Relaxed structures from a DFT study of the reaction O-H* + (O)2GaEt* → (O)3Ga* + C2H6 (later ligand exchange; following O-H* + GaEt3 → O-GaEt2* + C2H6 and then O-H* + O-GaEt2* → (O)2GaEt* + C2H6; the grafted Ga is bonded to two O of the surface) on amorphous SiO2 with 4.1 OH per nm²

They can include metastable forms and reference structures, such as a clean host or a free molecule. Learned potentials proposed many of the starting structures, and made any amorphous part.

A slab (C2GaH15O60Si29), relaxed in r2SCAN+rVV10 with the first 34 atoms held:
107
Lattice="12.0481 0 0 -0.1842 12.0409 0 0 0 27.5" pbc="T T F"
H 6.495 8.504 6
H 1.397 2.37 6.221
H 5.891 4.253 6.189
H 11.44 11.547 6.236
O 0.269 11.59 6.618
O 0.771 2.226 6.933
O 8.161 3.645 7.092
H 10.634 4.226 7.212
Si 6.606 3.958 7.436
Si 6.571 8.685 7.449
Si 0.771 0.764 7.654
O 7.192 10.182 7.744
H 2.94 4.14 7.884
Si 9.444 3.98 8.027
O 5.941 2.668 8.148
O 7.549 7.546 8.092
O 5.076 8.57 8.086
O 2.237 0.405 8.21
O 6.488 5.182 8.481
O 9.145 0.083 8.704
O 11.695 0.874 8.784
O 9.067 5.368 8.81
O 3.884 10.753 8.875
O 9.703 2.679 8.951
Si 7.654 6.183 8.968
Si 7.948 10.878 9
Si 3.326 0.06 9.346
Si 10.2 1.178 9.301
Si 4.285 9.267 9.312
O 8.806 9.659 9.647
O 2.968 8.441 9.835
O 6.863 11.426 10.101
O 5.329 9.28 10.562
O 2.308 11.819 10.685
Si 3.01 4.291 9.331
O 3.003 5.888 9.455
O 4.472 1.165 9.661
Si 5.366 2.517 9.674
O 4.384 3.75 9.988
O 1.808 3.578 10.157
O 7.315 6.418 10.534
Si 2.848 7.017 10.57
O 6.516 2.626 10.835
O 10.334 1.086 10.903
Si 9.21 9.473 11.21
O 1.408 6.778 11.279
O 10.701 9.978 11.496
O 11.728 3.257 11.553
O 4.14 7.019 11.566
Si 1.297 3.298 11.672
O 9 7.962 11.7
Si 7.107 11.479 11.703
O 9.035 3.171 11.781
Si 10.445 2.351 11.919
Si 4.955 8.397 11.904
Si 7.601 2.436 12.033
Si 7.653 7.093 11.957
Si 2.014 0.27 12.147
O 7.931 0.858 12.075
O 8.202 10.373 12.099
O 1.95 1.904 12.226
O 0.34 11.765 12.379
O 6.404 8.006 12.484
O 1.695 4.561 12.642
Si 1.176 6.11 12.747
O 5.857 11.268 12.705
O 3.95 9.239 12.841
Si 11.443 10.545 12.815
O 7.936 6.076 13.171
O 11.717 6.143 13.346
O 2.77 11.609 13.273
O 10.707 1.807 13.406
O 0.244 9.29 13.368
O 7.16 2.766 13.566
O 1.981 7.156 13.711
O 10.377 11.189 13.879
Si 3.365 10.255 13.958
Si 1.179 8.424 14.378
Si 5.955 11.244 14.353
Si 10.338 0.657 14.479
H 8.047 10.445 14.522
Si 8.26 6.543 14.717
O 9.727 7.244 14.707
H 4.766 6.147 14.785
Si 11.192 6.581 14.849
O 7.157 10.262 14.849
O 6.239 0.704 14.894
O 8.788 0.915 14.858
Si 7.422 1.803 14.893
H 4.075 4.522 14.887
O 2.29 9.474 14.893
O 4.585 10.641 14.93
H 7.081 8.463 15.108
O 7.135 7.517 15.328
O 0.175 7.715 15.435
C 4.28 5.433 15.453
O 8.318 5.22 15.635
H 3.317 5.862 15.739
O 11.315 0.742 15.761
O 11.157 5.297 15.83
H 10.256 4.976 15.991
H 11.387 1.576 16.229
O 7.328 2.686 16.211
Ga 6.833 4.402 16.234
C 5.125 5.166 16.705
H 5.322 6.096 17.241
H 4.623 4.476 17.384

A slab (GaH9O60Si29), relaxed in r2SCAN+rVV10 with the first 34 atoms held:
99
Lattice="12.0481 0 0 -0.1842 12.0409 0 0 0 27.5" pbc="T T F"
H 6.495 8.504 6
H 1.397 2.37 6.221
H 5.891 4.253 6.189
H 11.44 11.547 6.236
O 0.269 11.59 6.618
O 0.771 2.226 6.933
O 8.161 3.645 7.092
H 10.634 4.226 7.212
Si 6.606 3.958 7.436
Si 6.571 8.685 7.449
Si 0.771 0.764 7.654
O 7.192 10.182 7.744
H 2.94 4.14 7.884
Si 9.444 3.98 8.027
O 5.941 2.668 8.148
O 7.549 7.546 8.092
O 5.076 8.57 8.086
O 2.237 0.405 8.21
O 6.488 5.182 8.481
O 9.145 0.083 8.704
O 11.695 0.874 8.784
O 9.067 5.368 8.81
O 3.884 10.753 8.875
O 9.703 2.679 8.951
Si 7.654 6.183 8.968
Si 7.948 10.878 9
Si 3.326 0.06 9.346
Si 10.2 1.178 9.301
Si 4.285 9.267 9.312
O 8.806 9.659 9.647
O 2.968 8.441 9.835
O 6.863 11.426 10.101
O 5.329 9.28 10.562
O 2.308 11.819 10.685
Si 3.008 4.29 9.333
O 3.008 5.884 9.489
O 4.478 1.166 9.67
Si 5.367 2.524 9.671
O 4.381 3.75 9.987
O 1.813 3.553 10.151
O 7.31 6.4 10.535
Si 2.846 7.027 10.589
O 6.534 2.695 10.812
O 10.387 1.078 10.895
Si 9.193 9.465 11.214
O 1.405 6.786 11.292
O 10.711 9.898 11.479
O 11.751 3.247 11.583
O 4.115 7.065 11.61
Si 1.317 3.276 11.672
O 8.985 7.951 11.695
Si 7.132 11.528 11.713
O 9.108 3.202 11.775
O 8.024 0.908 11.879
Si 10.484 2.323 11.924
Si 4.961 8.427 11.927
Si 7.66 2.465 11.955
Si 7.636 7.092 11.951
Si 1.994 0.246 12.139
O 8.2 10.389 12.105
O 1.939 1.876 12.236
O 0.331 11.701 12.294
O 6.418 8.041 12.457
O 1.71 4.54 12.631
Si 1.163 6.074 12.737
Si 11.52 10.432 12.763
O 5.936 11.514 12.822
O 4.053 9.308 12.923
O 7.868 6.106 13.201
O 11.67 6.11 13.263
O 0.334 9.187 13.316
O 2.692 11.572 13.29
O 10.724 1.736 13.413
O 7.266 2.722 13.515
O 1.983 7.052 13.752
O 10.539 11.052 13.897
Si 3.354 10.276 14.016
Si 10.348 0.501 14.401
Si 1.186 8.321 14.404
O 8.73 0.543 14.485
Si 5.921 11.472 14.481
Si 8.08 6.705 14.732
O 9.639 7.239 14.701
Si 7.693 1.776 14.785
Si 11.068 6.486 14.752
O 2.306 9.392 14.913
H 7.942 10.71 14.876
H 7.039 8.746 15.045
O 7.036 10.407 15.008
O 4.503 10.89 14.969
O 6.358 0.912 15.137
O 7.035 7.789 15.228
O 0.1 7.572 15.386
O 10.839 5.047 15.525
Ga 9.225 4.285 15.679
O 7.923 5.454 15.734
O 11.067 0.689 15.834
O 8.519 2.662 15.87
H 10.676 1.308 16.453

A slab (GaH9O60Si29), relaxed in r2SCAN+rVV10 with the first 34 atoms held:
99
Lattice="12.0481 0 0 -0.1842 12.0409 0 0 0 27.5" pbc="T T F"
H 6.495 8.504 6
H 1.397 2.37 6.221
H 5.891 4.253 6.189
H 11.44 11.547 6.236
O 0.269 11.59 6.618
O 0.771 2.226 6.933
O 8.161 3.645 7.092
H 10.634 4.226 7.212
Si 6.606 3.958 7.436
Si 6.571 8.685 7.449
Si 0.771 0.764 7.654
O 7.192 10.182 7.744
H 2.94 4.14 7.884
Si 9.444 3.98 8.027
O 5.941 2.668 8.148
O 7.549 7.546 8.092
O 5.076 8.57 8.086
O 2.237 0.405 8.21
O 6.488 5.182 8.481
O 9.145 0.083 8.704
O 11.695 0.874 8.784
O 9.067 5.368 8.81
O 3.884 10.753 8.875
O 9.703 2.679 8.951
Si 7.654 6.183 8.968
Si 7.948 10.878 9
Si 3.326 0.06 9.346
Si 10.2 1.178 9.301
Si 4.285 9.267 9.312
O 8.806 9.659 9.647
O 2.968 8.441 9.835
O 6.863 11.426 10.101
O 5.329 9.28 10.562
O 2.308 11.819 10.685
Si 2.995 4.293 9.334
O 2.985 5.889 9.461
O 4.473 1.163 9.66
Si 5.359 2.519 9.673
O 4.371 3.747 9.986
O 1.787 3.591 10.164
O 7.303 6.468 10.513
Si 2.853 7.02 10.577
O 6.501 2.623 10.848
O 10.314 1.087 10.905
Si 9.232 9.486 11.201
O 1.422 6.797 11.308
O 10.72 10.011 11.458
O 11.713 3.244 11.581
O 4.158 7.01 11.555
Si 1.284 3.305 11.683
O 9.024 7.978 11.708
Si 7.099 11.453 11.705
O 9.009 3.149 11.82
Si 10.428 2.337 11.943
Si 7.671 7.115 11.936
Si 4.965 8.391 11.908
Si 2.031 0.283 12.15
O 7.893 0.838 12.106
Si 7.574 2.416 12.053
O 8.222 10.373 12.096
O 1.963 1.918 12.223
O 0.354 11.792 12.391
O 6.414 7.986 12.507
O 1.671 4.57 12.654
O 5.865 11.181 12.709
Si 1.175 6.125 12.772
O 3.927 9.222 12.821
Si 11.457 10.561 12.789
O 8.014 5.991 13.024
O 0.266 9.294 13.298
O 2.804 11.624 13.263
O 10.691 1.77 13.42
O 11.709 6.181 13.363
O 7.103 2.712 13.598
O 1.966 7.16 13.759
Si 3.37 10.252 13.943
O 10.375 11.167 13.859
H 7.999 10.135 14.329
Si 1.171 8.465 14.364
Si 5.983 11.112 14.359
Si 10.321 0.619 14.489
Si 8.555 5.955 14.542
O 9.708 7.056 14.804
O 6.214 0.584 14.901
O 8.779 0.916 14.899
Si 7.359 1.688 14.884
O 9.13 4.456 14.914
Si 11.27 6.595 14.907
O 2.265 9.52 14.878
O 7.195 10.183 14.857
O 4.592 10.559 14.931
O 0.125 7.842 15.432
O 7.266 5.968 15.596
H 10.839 4.668 15.742
O 11.297 0.676 15.772
Ga 7.57 4.232 15.875
O 11.498 5.359 15.92
O 7.144 2.592 16.229
H 11.346 1.476 16.296

A slab (GaH9O60Si29), relaxed in r2SCAN+rVV10 with the first 34 atoms held:
99
Lattice="12.0481 0 0 -0.1842 12.0409 0 0 0 27.5" pbc="T T F"
H 6.495 8.504 6
H 1.397 2.37 6.221
H 5.891 4.253 6.189
H 11.44 11.547 6.236
O 0.269 11.59 6.618
O 0.771 2.226 6.933
O 8.161 3.645 7.092
H 10.634 4.226 7.212
Si 6.606 3.958 7.436
Si 6.571 8.685 7.449
Si 0.771 0.764 7.654
O 7.192 10.182 7.744
H 2.94 4.14 7.884
Si 9.444 3.98 8.027
O 5.941 2.668 8.148
O 7.549 7.546 8.092
O 5.076 8.57 8.086
O 2.237 0.405 8.21
O 6.488 5.182 8.481
O 9.145 0.083 8.704
O 11.695 0.874 8.784
O 9.067 5.368 8.81
O 3.884 10.753 8.875
O 9.703 2.679 8.951
Si 7.654 6.183 8.968
Si 7.948 10.878 9
Si 3.326 0.06 9.346
Si 10.2 1.178 9.301
Si 4.285 9.267 9.312
O 8.806 9.659 9.647
O 2.968 8.441 9.835
O 6.863 11.426 10.101
O 5.329 9.28 10.562
O 2.308 11.819 10.685
Si 3.014 4.291 9.332
O 3.01 5.885 9.485
O 4.475 1.167 9.668
Si 5.368 2.522 9.671
O 4.388 3.753 9.986
O 1.821 3.55 10.148
O 7.314 6.395 10.538
Si 2.845 7.026 10.587
O 6.533 2.677 10.813
O 10.389 1.085 10.895
Si 9.187 9.464 11.217
O 1.404 6.783 11.289
O 10.7 9.909 11.494
O 11.75 3.265 11.559
O 4.115 7.062 11.607
Si 1.317 3.28 11.666
O 8.986 7.949 11.694
Si 7.129 11.528 11.712
O 9.099 3.209 11.753
O 8.033 0.901 11.895
Si 10.483 2.345 11.905
Si 4.962 8.422 11.925
Si 7.662 2.459 11.956
Si 7.64 7.085 11.956
Si 1.991 0.246 12.139
O 8.188 10.382 12.106
O 1.928 1.876 12.233
O 0.329 11.7 12.308
O 6.417 8.032 12.456
O 1.713 4.541 12.627
Si 1.166 6.075 12.736
Si 11.507 10.439 12.781
O 5.923 11.517 12.809
O 4.051 9.303 12.92
O 7.881 6.11 13.212
O 11.679 6.106 13.272
O 0.314 9.193 13.339
O 2.696 11.574 13.288
O 10.726 1.774 13.397
O 7.274 2.724 13.513
O 1.987 7.061 13.743
O 10.525 11.073 13.915
Si 3.358 10.276 14.011
Si 10.378 0.55 14.394
Si 1.188 8.321 14.406
O 8.764 0.582 14.537
Si 5.922 11.478 14.468
Si 8.103 6.718 14.74
O 9.661 7.258 14.697
Si 7.69 1.797 14.803
Si 11.078 6.483 14.763
H 7.955 10.753 14.84
O 2.304 9.399 14.911
H 7.07 8.767 15.023
O 7.058 10.427 14.98
O 4.511 10.884 14.965
O 6.357 0.913 15.123
O 7.062 7.813 15.222
O 0.117 7.566 15.397
O 10.842 5.053 15.541
Ga 9.233 4.281 15.726
O 11.173 0.907 15.756
O 7.957 5.488 15.763
O 8.43 2.709 15.91
H 11.274 0.233 16.43
